Relaxed structures from a DFT study of CHCHCHC(C)C adsorbed on Ni/Si-terminated NiSi(111)

They can include metastable forms and reference structures, such as a clean host or a free molecule. Learned potentials proposed many of the starting structures, and made any amorphous part.

A slab (C6H3Ni42Si48), relaxed in rev-vdW-DF2 with the first 51 atoms held:
99
Lattice="12.2077 0 0 -3.6401 9.4845 0 0 0 25" pbc="T T F"
Si 10.925 0.632 6
Si 5.643 3.794 6
Si 0.36 6.955 6
Ni 10.224 2.833 6.214
Ni 4.942 5.995 6.214
Ni -0.341 9.156 6.214
Si 5.426 0.475 6.349
Si 0.144 3.637 6.349
Si 7.069 6.798 6.349
Si 1.746 1.488 6.425
Si 8.671 4.65 6.425
Si 3.389 7.811 6.425
Ni 3.874 2.291 6.56
Ni -1.409 5.453 6.56
Ni 5.516 8.614 6.56
Si 8.455 1.331 6.774
Si 3.172 4.492 6.774
Si -2.11 7.654 6.774
Ni 6.365 2.25 7.511
Ni 1.083 5.412 7.511
Ni 8.008 8.573 7.511
Ni -0.119 1.743 7.78
Ni 6.806 4.905 7.78
Ni 1.523 8.066 7.78
Si 9.998 2.662 8.517
Si 4.716 5.824 8.517
Si -0.567 8.985 8.517
Ni 2.372 1.702 8.731
Ni 9.297 4.863 8.731
Ni 4.015 8.025 8.731
Si 6.102 0.357 8.942
Si 4.499 2.505 8.866
Si 0.82 3.518 8.942
Si -0.783 5.667 8.866
Si 7.745 6.68 8.942
Si 6.142 8.828 8.866
Ni 8.229 1.16 9.077
Ni 2.947 4.321 9.077
Ni -2.336 7.483 9.077
Si 0.603 0.2 9.291
Si 7.528 3.361 9.291
Si 2.246 6.522 9.291
Ni 10.721 1.119 10.028
Ni 5.438 4.28 10.028
Ni 0.156 7.441 10.028
Ni 4.236 0.612 10.296
Ni -1.046 3.773 10.296
Ni 5.879 6.934 10.296
Si 2.147 1.531 11.033
Si 9.072 4.692 11.033
Si 3.789 7.854 11.033
Ni 6.737 0.583 11.25
Ni 8.347 6.881 11.22
Ni 1.419 3.717 11.265
Si 8.884 1.355 11.419
Si 5.214 2.396 11.396
Si 3.573 4.503 11.411
Si -1.738 7.702 11.378
Si -0.149 5.557 11.487
Si 6.829 8.696 11.476
Ni 0.387 0.037 11.637
Ni 7.344 3.174 11.587
Ni 2.026 6.315 11.567
Si 1.369 8.54 11.715
Si -0.351 2.23 11.791
Si 6.595 5.385 11.807
Ni 9.788 3.177 12.561
Ni -0.811 9.42 12.567
Ni 3.366 2.56 12.7
Ni 4.43 6.227 12.685
Ni 4.961 8.918 12.843
Ni -2.045 5.885 12.88
Si 6.593 0.219 13.64
Ni 5.822 2.449 13.607
Si 1.153 3.705 13.614
Si 8.122 6.617 13.612
Ni 0.413 5.819 13.716
Ni 7.326 8.85 13.726
Si 2.563 6.555 13.925
Ni 1.156 8.23 13.867
Si 9.48 1.271 14.037
Ni -0.571 2.13 14.032
Si 7.902 3.245 13.963
Ni 6.412 5.002 14.009
Si -0.986 7.6 14.02
Si 4.315 4.177 14.111
Si -2.779 9.477 14.13
Si 4.249 0.917 14.157
Si -1.231 4.29 14.305
Si 5.811 7.231 14.313
C 2.702 3.369 14.606
C 1.062 1.684 14.812
C 2.308 2.134 15.236
C -1.815 8.52 15.613
C 3.25 1.146 15.892
H -2.326 7.745 16.203
C -0.96 9.366 16.342
H 3.922 1.614 16.623
H -0.685 9.043 17.353

A slab (C6H3Ni42Si48), relaxed in rev-vdW-DF2 with the first 51 atoms held:
99
Lattice="12.2077 0 0 -3.6401 9.4845 0 0 0 25" pbc="T T F"
Si 10.925 0.632 6
Si 5.643 3.794 6
Si 0.36 6.955 6
Ni 10.224 2.833 6.214
Ni 4.942 5.995 6.214
Ni -0.341 9.156 6.214
Si 5.426 0.475 6.349
Si 0.144 3.637 6.349
Si 7.069 6.798 6.349
Si 1.746 1.488 6.425
Si 8.671 4.65 6.425
Si 3.389 7.811 6.425
Ni 3.874 2.291 6.56
Ni -1.409 5.453 6.56
Ni 5.516 8.614 6.56
Si 8.455 1.331 6.774
Si 3.172 4.492 6.774
Si -2.11 7.654 6.774
Ni 6.365 2.25 7.511
Ni 1.083 5.412 7.511
Ni 8.008 8.573 7.511
Ni -0.119 1.743 7.78
Ni 6.806 4.905 7.78
Ni 1.523 8.066 7.78
Si 9.998 2.662 8.517
Si 4.716 5.824 8.517
Si -0.567 8.985 8.517
Ni 2.372 1.702 8.731
Ni 9.297 4.863 8.731
Ni 4.015 8.025 8.731
Si 6.102 0.357 8.942
Si 4.499 2.505 8.866
Si 0.82 3.518 8.942
Si -0.783 5.667 8.866
Si 7.745 6.68 8.942
Si 6.142 8.828 8.866
Ni 8.229 1.16 9.077
Ni 2.947 4.321 9.077
Ni -2.336 7.483 9.077
Si 0.603 0.2 9.291
Si 7.528 3.361 9.291
Si 2.246 6.522 9.291
Ni 10.721 1.119 10.028
Ni 5.438 4.28 10.028
Ni 0.156 7.441 10.028
Ni 4.236 0.612 10.296
Ni -1.046 3.773 10.296
Ni 5.879 6.934 10.296
Si 2.147 1.531 11.033
Si 9.072 4.692 11.033
Si 3.789 7.854 11.033
Ni 6.75 0.559 11.207
Ni 1.425 3.709 11.232
Ni 8.354 6.874 11.215
Si 8.89 1.393 11.449
Si 3.555 4.525 11.422
Si -1.71 7.663 11.421
Si 5.223 2.371 11.461
Si -0.116 5.532 11.475
Si 6.8 8.691 11.499
Ni 7.337 3.185 11.595
Ni 2.021 6.351 11.587
Ni -3.263 9.475 11.554
Si -0.396 2.212 11.814
Si 6.597 5.393 11.809
Si 1.318 8.569 11.782
Ni -0.815 9.472 12.529
Ni 4.455 6.312 12.565
Ni 9.761 3.202 12.716
Ni 3.346 2.581 12.769
Ni -2.046 5.832 12.843
Ni 4.887 8.97 12.85
Si 1.316 2.926 13.505
Si 6.518 0.406 13.594
Ni 0.393 5.989 13.621
Si 8.131 6.62 13.616
Ni 5.679 2.605 13.733
Ni 7.306 8.84 13.729
Si 0.866 0.069 13.933
Ni -0.624 1.813 14.012
Si 7.79 3.281 13.991
Ni 6.329 5.075 14.004
Si 2.627 6.672 13.994
Ni 1.084 8.36 13.972
Si 9.402 1.249 14.054
Si 4.108 4.38 14.131
Si -1.136 7.66 14.074
Si 5.764 7.263 14.241
Si 4.148 1.016 14.279
Si -1.247 4.274 14.506
C 0.632 4.219 14.575
C 2.796 5.208 15.127
C 1.444 4.814 15.621
C -1.582 4.665 16.279
H 9.612 4.705 16.691
C 0.855 5.158 16.83
C -0.544 5.011 17.122
H 1.484 5.605 17.603
H -0.816 5.277 18.151

A slab (C6H3Ni42Si48), relaxed in rev-vdW-DF2 with the first 51 atoms held:
99
Lattice="12.2077 0 0 -3.6401 9.4845 0 0 0 25" pbc="T T F"
Si 10.925 0.632 6
Si 5.643 3.794 6
Si 0.36 6.955 6
Ni 10.224 2.833 6.214
Ni 4.942 5.995 6.214
Ni -0.341 9.156 6.214
Si 5.426 0.475 6.349
Si 0.144 3.637 6.349
Si 7.069 6.798 6.349
Si 1.746 1.488 6.425
Si 8.671 4.65 6.425
Si 3.389 7.811 6.425
Ni 3.874 2.291 6.56
Ni -1.409 5.453 6.56
Ni 5.516 8.614 6.56
Si 8.455 1.331 6.774
Si 3.172 4.492 6.774
Si -2.11 7.654 6.774
Ni 6.365 2.25 7.511
Ni 1.083 5.412 7.511
Ni 8.008 8.573 7.511
Ni -0.119 1.743 7.78
Ni 6.806 4.905 7.78
Ni 1.523 8.066 7.78
Si 9.998 2.662 8.517
Si 4.716 5.824 8.517
Si -0.567 8.985 8.517
Ni 2.372 1.702 8.731
Ni 9.297 4.863 8.731
Ni 4.015 8.025 8.731
Si 6.102 0.357 8.942
Si 4.499 2.505 8.866
Si 0.82 3.518 8.942
Si -0.783 5.667 8.866
Si 7.745 6.68 8.942
Si 6.142 8.828 8.866
Ni 8.229 1.16 9.077
Ni 2.947 4.321 9.077
Ni -2.336 7.483 9.077
Si 0.603 0.2 9.291
Si 7.528 3.361 9.291
Si 2.246 6.522 9.291
Ni 10.721 1.119 10.028
Ni 5.438 4.28 10.028
Ni 0.156 7.441 10.028
Ni 4.236 0.612 10.296
Ni -1.046 3.773 10.296
Ni 5.879 6.934 10.296
Si 2.147 1.531 11.033
Si 9.072 4.692 11.033
Si 3.789 7.854 11.033
Ni 1.419 3.721 11.224
Ni 8.383 6.879 11.214
Ni 6.717 0.559 11.261
Si 8.877 1.344 11.424
Si 5.201 2.382 11.409
Si 3.543 4.492 11.441
Si -1.685 7.675 11.443
Si -0.109 5.524 11.472
Si 6.817 8.683 11.497
Ni 7.34 3.174 11.575
Ni 2.024 6.336 11.582
Ni -3.25 9.481 11.591
Si -0.299 2.212 11.75
Si 6.62 5.392 11.775
Si 1.3 8.544 11.782
Ni 4.477 6.283 12.537
Ni 9.797 3.132 12.591
Ni -0.827 9.477 12.639
Ni 3.332 2.561 12.759
Ni -2.019 5.802 12.849
Ni 4.898 8.925 12.834
Si 6.528 0.327 13.644
Ni 5.779 2.544 13.607
Ni 0.387 5.998 13.637
Si 8.158 6.601 13.611
Ni 7.26 8.794 13.755
Ni -0.588 1.735 13.89
Si 9.412 1.208 14.023
Si 7.877 3.204 13.97
Si 4.297 4.298 14.033
Ni 6.451 5.011 13.961
Si 2.576 6.517 13.98
Ni 1.111 8.329 13.98
Si -2.827 9.369 14.008
Si -0.868 4.053 14.119
Si -1.131 7.617 14.103
Si 1.618 2.249 14.168
Si 5.763 7.18 14.245
Si 4.203 1.06 14.334
C 0.592 4.676 14.981
C 2.95 5.007 15.049
C 1.827 4.258 15.499
C 1.924 2.844 15.995
C 4.039 1.497 16.154
H 1.005 2.587 16.551
C 3.135 2.339 16.694
H 4.864 1.146 16.786
H 3.257 2.656 17.739

A slab (C6H3Ni42Si48), relaxed in rev-vdW-DF2 with the first 51 atoms held:
99
Lattice="12.2077 0 0 -3.6401 9.4845 0 0 0 25" pbc="T T F"
Si 10.925 0.632 6
Si 5.643 3.794 6
Si 0.36 6.955 6
Ni 10.224 2.833 6.214
Ni 4.942 5.995 6.214
Ni -0.341 9.156 6.214
Si 5.426 0.475 6.349
Si 0.144 3.637 6.349
Si 7.069 6.798 6.349
Si 1.746 1.488 6.425
Si 8.671 4.65 6.425
Si 3.389 7.811 6.425
Ni 3.874 2.291 6.56
Ni -1.409 5.453 6.56
Ni 5.516 8.614 6.56
Si 8.455 1.331 6.774
Si 3.172 4.492 6.774
Si -2.11 7.654 6.774
Ni 6.365 2.25 7.511
Ni 1.083 5.412 7.511
Ni 8.008 8.573 7.511
Ni -0.119 1.743 7.78
Ni 6.806 4.905 7.78
Ni 1.523 8.066 7.78
Si 9.998 2.662 8.517
Si 4.716 5.824 8.517
Si -0.567 8.985 8.517
Ni 2.372 1.702 8.731
Ni 9.297 4.863 8.731
Ni 4.015 8.025 8.731
Si 6.102 0.357 8.942
Si 4.499 2.505 8.866
Si 0.82 3.518 8.942
Si -0.783 5.667 8.866
Si 7.745 6.68 8.942
Si 6.142 8.828 8.866
Ni 8.229 1.16 9.077
Ni 2.947 4.321 9.077
Ni -2.336 7.483 9.077
Si 0.603 0.2 9.291
Si 7.528 3.361 9.291
Si 2.246 6.522 9.291
Ni 10.721 1.119 10.028
Ni 5.438 4.28 10.028
Ni 0.156 7.441 10.028
Ni 4.236 0.612 10.296
Ni -1.046 3.773 10.296
Ni 5.879 6.934 10.296
Si 2.147 1.531 11.033
Si 9.072 4.692 11.033
Si 3.789 7.854 11.033
Ni 1.42 3.723 11.235
Ni 8.374 6.901 11.25
Ni 6.7 0.559 11.265
Si 8.856 1.338 11.417
Si 3.542 4.534 11.369
Si -1.684 7.678 11.426
Si 6.854 8.719 11.398
Si 5.125 2.397 11.484
Si -0.114 5.533 11.477
Ni 0.419 0.017 11.584
Ni 7.306 3.151 11.559
Ni 2.005 6.367 11.585
Si 6.644 5.372 11.729
Si -0.337 2.223 11.817
Si 1.298 8.558 11.802
Ni 2.866 0.014 12.568
Ni 4.476 6.247 12.562
Ni 9.705 3.069 12.681
Ni 5.004 8.879 12.703
Ni -1.986 5.766 12.847
Ni 3.243 2.743 12.897
Si 6.424 0.572 13.615
Si 1.212 3.485 13.634
Si 8.224 6.57 13.647
Ni 7.453 8.791 13.603
Ni 5.67 2.686 13.697
Ni 0.382 5.709 13.716
Si 7.828 3.367 13.925
Ni 6.438 5.071 13.877
Si 2.508 6.332 13.915
Si 0.966 0.084 13.961
Ni -0.528 1.848 14.021
Si -1.085 7.606 14.04
Ni 1.117 8.432 14.049
Si 9.563 1.004 14.143
Si 4.239 4.495 14.184
Si 5.878 7.244 14.176
Si 4.064 1.123 14.293
Si -1.119 4.074 14.3
C 7.938 0.151 14.611
C 2.706 7.876 14.883
C 3.952 8.397 15.271
C 4.968 7.48 15.89
C 4.087 5.046 15.996
C 4.456 6.229 16.552
H 5.641 8.037 16.561
H 3.714 4.279 16.689
H 4.379 6.308 17.643
